Relaxed crystal structures

Pt11In5 (P2/m), relaxed in r2SCAN:
{"group": "P2/m", "cell": {"a": 5.693, "b": 4.077, "c": 11.4, "beta": 92.01}, "sites": [["Pt", "1a", 0, 0, 0], ["Pt", "1c", 0, 0, 0.5], ["Pt", "1d", 0.5, 0, 0], ["Pt", "2m", 0.02, 0, 0.247], ["Pt", "2m", 0.4839, 0, 0.747], ["Pt", "2n", 0.2485, 0.5, 0.8799], ["Pt", "2n", 0.2745, 0.5, 0.3827], ["In", "1g", 0.5, 0, 0.5], ["In", "2n", 0.2129, 0.5, 0.6394], ["In", "2n", 0.2568, 0.5, 0.1262]]}

Pt3In7 (Im-3m), relaxed in PBE:
{"group": "Im-3m", "cell": {"a": 9.608}, "sites": [["Pt", "12e", 0.3455, 0, 0], ["In", "12d", 0.25, 0, 0.5], ["In", "16f", 0.1627, 0.1627, 0.1627]]}

Pt2In3 (P63/mmc), relaxed in r2SCAN:
{"group": "P6_3/mmc", "cell": {"a": 4.366, "c": 12.995}, "sites": [["Pt", "4f", "1/3", "2/3", 0.1435], ["In", "2b", 0, 0, 0.25], ["In", "4f", "1/3", "2/3", 0.9299]]}
